Relaxed surfaces of YScSiO5 (C2/c)

Miller indices refer to the conventional cell with roughly a = 14.1 Å, b = 6.5 Å, c = 10.2 Å, beta = 121.8°. A slab's termination, or an adsorbate's site, needn't be the most stable one. Unless it was free, the lattice is the bulk crystal's, which may come from another functional.

A (10-1) slab (60 O, 12 Sc, 12 Si and 12 Y atoms), relaxed in r2SCAN:
96
Lattice="6.5769 0 0 0 12.1939 0 0 0 29.9216" pbc="T T F"
O 0.418 5.916 7.731
O 2.871 12.013 7.731
O 1.355 3.34 7.766
O 1.934 9.437 7.766
Y 1.432 1.304 8.302
Y 1.857 7.401 8.302
Si 0.783 4.596 8.578
Si 2.505 10.693 8.578
O 5.919 0.931 8.816
O 3.947 7.027 8.816
O 6.078 4.166 9.548
O 3.787 10.263 9.548
Sc 4.16 5.148 9.598
O 2.001 5.181 9.59
Sc 5.706 11.245 9.598
O 1.287 11.278 9.59
O 3.822 3.042 10.191
O 6.043 9.139 10.191
Sc 5.746 2.172 10.419
Sc 4.119 8.269 10.419
O 1.349 1.976 10.498
O 1.94 8.073 10.498
O 5.866 0.026 11.265
Si 2.702 2.55 11.267
O 3.999 6.123 11.265
Si 0.586 8.647 11.267
Y 1.706 5.818 11.789
Y 1.583 11.915 11.789
O 3.245 1.209 11.986
O 0.043 7.306 11.986
O 2.355 3.694 12.35
O 0.933 9.791 12.35
O 5.674 2.427 12.55
O 4.192 8.524 12.55
O 6.547 4.924 12.975
O 3.318 11.021 12.975
Y 4.945 0.347 13.219
Y 4.921 6.444 13.219
Si 5.998 3.562 13.646
Si 3.867 9.659 13.646
O 2.655 6.064 13.76
O 0.634 12.161 13.76
O 4.642 4.075 14.441
O 5.223 10.172 14.441
Sc 2.49 3.943 14.453
Sc 0.799 10.04 14.453
O 0.507 3.061 14.755
O 2.781 9.158 14.755
O 2.781 1.916 15.166
O 0.507 8.013 15.166
O 5.223 0.902 15.48
Sc 0.799 1.035 15.468
O 4.642 6.999 15.48
Sc 2.49 7.132 15.468
O 2.655 5.011 16.162
O 0.634 11.108 16.162
Si 3.867 1.416 16.276
Si 5.998 7.513 16.276
Y 4.921 4.631 16.702
Y 4.945 10.727 16.702
O 3.318 0.053 16.947
O 6.547 6.15 16.947
O 4.192 2.55 17.372
O 5.674 8.647 17.372
O 0.933 1.284 17.572
O 2.355 7.381 17.572
O 0.043 3.768 17.935
O 3.245 9.865 17.935
Y 1.706 5.257 18.133
Y 1.583 11.353 18.133
Si 0.586 2.427 18.654
O 3.999 4.952 18.657
Si 2.702 8.524 18.654
O 5.866 11.049 18.657
O 1.94 3.002 19.424
O 1.349 9.099 19.424
Sc 4.119 2.806 19.503
Sc 5.746 8.903 19.503
O 6.043 1.935 19.731
O 3.822 8.032 19.731
O 2.001 5.894 20.331
Sc 4.16 5.926 20.324
O 1.287 11.991 20.331
Sc 5.706 12.023 20.324
O 3.787 0.812 20.374
O 6.078 6.909 20.374
O 3.947 4.047 21.105
O 5.919 10.144 21.105
Si 2.505 0.381 21.343
Si 0.783 6.478 21.343
Y 1.857 3.674 21.62
Y 1.432 9.771 21.62
O 1.934 1.637 22.155
O 0.418 5.158 22.191
O 1.355 7.734 22.155
O 2.871 11.255 22.191

A (10-1) slab (60 O, 12 Sc, 12 Si and 12 Y atoms), relaxed in r2SCAN:
96
Lattice="6.5769 0 0 0 12.1939 0 0 0 29.8292" pbc="T T F"
O 2.482 3.882 7.746
O 0.806 9.979 7.746
O 5.197 3.29 8.061
O 4.668 9.387 8.061
Sc 0.657 3.212 8.245
Sc 2.632 9.309 8.245
O 0.601 1.342 8.67
Si 3.731 3.635 8.745
O 2.687 7.439 8.67
Si 6.134 9.732 8.745
Y 5.088 0.867 9.271
Y 4.778 6.964 9.271
O 3.424 2.276 9.604
O 6.441 8.373 9.604
O 3.968 4.88 9.79
O 5.897 10.977 9.79
O 0.955 3.431 10.235
O 0.026 5.872 10.236
O 2.333 9.528 10.235
O 3.262 11.969 10.236
Y 1.646 1.327 10.624
Y 1.643 7.424 10.624
O 5.902 1.061 11.231
Si 0.547 4.664 11.172
O 3.963 7.158 11.231
Si 2.741 10.761 11.172
Sc 4.031 5.052 11.9
Sc 5.834 11.149 11.9
O 1.854 5.288 11.958
O 1.434 11.385 11.958
O 5.998 4.232 12.253
O 3.867 10.329 12.253
O 3.779 3.048 12.618
O 6.086 9.145 12.618
O 1.333 2.025 12.92
Sc 5.769 2.162 12.929
O 1.956 8.122 12.92
Sc 4.096 8.259 12.929
O 5.947 0.045 13.629
O 3.918 6.142 13.629
Si 2.685 2.545 13.708
Si 0.603 8.642 13.708
Y 1.694 5.814 14.242
Y 1.595 11.911 14.242
O 3.254 1.194 14.391
O 0.034 7.291 14.391
O 2.358 3.686 14.801
O 0.93 9.783 14.801
O 5.646 2.411 15.028
O 4.219 8.508 15.028
O 6.543 4.903 15.438
O 3.322 11 15.438
Y 4.982 0.283 15.587
Y 4.883 6.38 15.587
Si 5.974 3.552 16.121
Si 3.892 9.649 16.121
O 2.658 6.052 16.2
O 0.63 12.149 16.2
Sc 2.48 3.935 16.9
O 4.621 4.072 16.91
Sc 0.808 10.032 16.9
O 5.244 10.169 16.91
O 0.491 3.049 17.211
O 2.798 9.146 17.211
O 2.71 1.865 17.577
O 0.578 7.962 17.577
O 5.143 0.809 17.871
Sc 0.743 1.045 17.929
O 4.722 6.906 17.871
Sc 2.546 7.142 17.929
O 2.613 5.036 18.598
O 0.675 11.133 18.598
Si 3.836 1.433 18.657
Si 6.03 7.53 18.657
Y 4.934 4.77 19.205
Y 4.931 10.867 19.205
O 3.315 0.225 19.593
O 4.244 2.666 19.594
O 6.55 6.322 19.593
O 5.622 8.763 19.594
O 0.68 1.217 20.04
O 2.609 7.314 20.04
O 0.136 3.82 20.226
O 3.152 9.917 20.226
Y 1.799 5.23 20.558
Y 1.489 11.327 20.558
Si 0.443 2.462 21.085
Si 2.846 8.559 21.085
O 3.89 4.755 21.159
O 5.975 10.852 21.159
Sc 3.945 2.885 21.584
Sc 5.92 8.982 21.584
O 1.909 2.807 21.768
O 1.38 8.903 21.768
O 5.771 2.215 22.083
O 4.095 8.312 22.083

A (110) slab (40 O, 8 Sc, 8 Si and 8 Y atoms), relaxed in r2SCAN:
64
Lattice="7.7564 0 0 -2.8572 8.905 0 0 0 25.8448" pbc="T T F"
O 6.903 0.063 7.483
O 1.356 4.154 7.713
O 2 1.468 8.102
O -1.503 7.382 8.132
O 5.664 3.903 8.194
Si 4.718 7.853 8.38
Y -0.349 5.206 8.485
Y 6.224 1.807 8.693
Si 1.725 2.946 8.702
O 3.865 6.535 8.804
Sc -0.045 8.712 8.751
O 4.614 0.421 9.415
O 0.309 2.878 9.629
O 0.756 6.843 9.581
O 2.989 3.262 9.699
Sc 4.556 4.626 9.713
O 4.498 8.729 9.956
Sc 2.53 7.412 10.191
O -1.362 5.194 10.52
O 2.097 0.116 10.678
O 5.538 2.711 10.722
Y 3.736 1.686 11.223
Si 0.566 0.109 11.272
O 3.339 5.747 11.265
Sc -0.505 3.357 11.507
Y -0.342 6.714 11.719
O 0.905 4.852 11.935
O 1.63 7.985 12.004
O 0.224 1.43 12.121
O -2.295 7.73 12.234
Si 2.466 4.891 12.328
O 3.037 3.39 12.489
O 4.111 1.213 13.356
Si 1.824 8.616 13.517
O -1.17 5.777 13.611
O -0.833 3.172 13.724
O 2.661 5.522 13.841
O 3.386 8.656 13.909
Y 4.633 6.793 14.126
Sc -0.104 1.246 14.338
Y 3.412 2.916 14.622
Si -1.174 4.493 14.573
O 0.951 7.76 14.579
O 1.61 1.891 15.123
O 5.051 4.486 15.167
O -2.103 8.313 15.325
Sc 1.761 6.095 15.654
O -0.207 4.778 15.888
O 4.158 1.34 16.146
Sc -0.266 8.881 16.131
O 6.839 1.724 16.216
O 3.535 6.664 16.264
O 2.534 4.181 16.43
O 0.425 6.972 17.041
Si 5.423 1.656 17.143
Sc 4.335 4.795 17.094
Y 0.924 2.795 17.152
Y 4.64 8.301 17.36
Si -0.428 5.654 17.464
O 1.484 0.699 17.65
O 5.147 3.134 17.743
O -1.963 6.125 17.713
O 5.791 0.448 18.132
O 0.245 4.54 18.362

A (20-1) slab (40 O, 8 Sc, 8 Si and 8 Y atoms), relaxed in r2SCAN:
64
Lattice="6.5769 0 0 3.2884 8.7549 0 0 0 29.6246" pbc="T T F"
O 6.497 0.928 8.288
O 3.674 5.944 8.605
O 6.517 3.654 8.894
Y 8.149 5.301 9.014
O 8.244 7.579 9.215
Sc 3.702 7.895 9.236
Si 6.095 2.107 9.291
O 5.751 8.729 9.641
O 4.539 2.275 9.887
Y 4.744 4.787 10.139
O 6.456 6.164 10.11
Si 6.93 7.731 10.173
Sc 2.39 1.998 10.342
O 2.518 4.135 10.562
O 6.93 1.71 10.664
O 4.039 6.896 11.087
O 7.45 8.171 11.638
O 2.809 2.059 12.198
Y 5.087 1.443 12.263
O 4.767 4.075 12.458
Si 3.942 7.222 12.66
Sc 2.575 4.181 12.763
O 7.239 5.083 12.945
O 3.35 8.696 12.974
O 6.634 2.557 13.399
O 2.918 6.17 13.365
Si 6.083 4.072 13.477
O 5.347 7.246 13.531
Sc 7.521 7.18 13.531
Y 1.764 1.12 13.908
O 4.047 0.546 14.108
O 2.406 3.203 14.61
O 5.695 4.415 15.014
O 7.336 7.072 15.517
Y 5.053 6.498 15.716
O 2.059 0.372 16.094
Sc 4.233 0.437 16.094
Si 2.794 3.546 16.147
O 3.345 5.061 16.226
O 6.206 1.448 16.259
O 3.951 2.535 16.68
O 3.35 7.677 16.651
Sc 5.863 3.437 16.861
Si 0.654 0.396 16.965
O 1.478 3.543 17.166
O 6.098 5.559 17.427
Y 8.375 6.175 17.362
O 7.45 8.202 17.986
O 0.75 0.722 18.538
O 3.642 5.908 18.96
O 5.806 3.482 19.062
Sc 5.679 5.619 19.282
O 3.168 1.454 19.515
Y 1.456 2.83 19.486
Si 6.93 8.642 19.452
O 7.827 5.343 19.738
O 5.751 7.643 19.984
Si 2.806 5.511 20.334
O 4.956 0.039 20.409
Sc 3.702 8.478 20.389
Y 4.861 2.317 20.611
O 3.228 3.964 20.731
O 6.963 1.674 21.02
O 3.208 6.69 21.337

A (11-1) slab (40 O, 8 Sc, 8 Si and 8 Y atoms), relaxed in r2SCAN:
64
Lattice="7.7564 0 0 -0.0689 9.3518 0 0 0 25.9501" pbc="T T F"
O 3.42 4.475 7.74
O 5.952 9.331 7.852
Sc 2.754 6.334 8.155
O 3.795 1.461 8.409
O 6.106 2.706 8.414
O 1.591 7.967 8.53
Si 5.368 1.255 8.593
Sc 5.29 4.485 8.625
O 4.477 6.562 8.989
Y 2.516 2.928 9.167
O 7.029 5.594 9.277
Y 6.281 7.851 9.341
O 1.441 1.058 9.791
O 1.931 5.571 9.837
Si 1.632 8.815 9.909
O 5.623 0.763 10.217
O 0.615 3.481 10.329
O 4.295 3.974 10.332
Si 0.425 5.082 10.324
O 0.254 8.396 10.787
O 2.943 8.491 10.825
Y 7.532 1.553 11.215
Y 3.633 6.327 11.23
O 5.441 7.511 11.47
O 0.18 5.631 11.836
Sc 4.548 0.142 11.924
Si 4.632 3.456 11.87
O 3.73 2.14 12.149
O 6.199 3.223 12.11
Sc 7.171 7.55 12.551
O 4.096 4.714 12.731
O 6.356 0.211 12.829
O 0.723 2.142 13.122
O 2.914 6.99 13.219
Sc 7.596 4.154 13.399
O 3.349 0.212 13.802
O 0.811 8.481 13.84
Sc 2.531 2.21 14.026
O 6.83 6.073 14.114
Si 2.378 8.249 14.08
O 1.57 4.193 14.48
Y 7.304 0.799 14.735
Y 3.377 5.377 14.721
O 4.067 3.213 15.125
O 6.756 3.308 15.163
Si 6.585 6.622 15.626
O 2.715 7.73 15.618
O 6.395 8.223 15.621
O 1.456 1.589 15.733
Si 5.378 2.889 16.042
O 5.08 6.134 16.114
O 5.638 1.294 16.159
Y 0.729 3.853 16.609
O -0.018 6.11 16.674
Y 4.494 8.776 16.783
O 2.533 5.142 16.961
Sc 1.72 7.219 17.325
Si 1.711 1.098 17.357
O 5.419 3.737 17.42
O 3.284 0.891 17.541
O 0.904 8.998 17.536
Sc 4.257 5.37 17.795
O 1.058 2.374 18.098
O 3.591 7.229 18.21
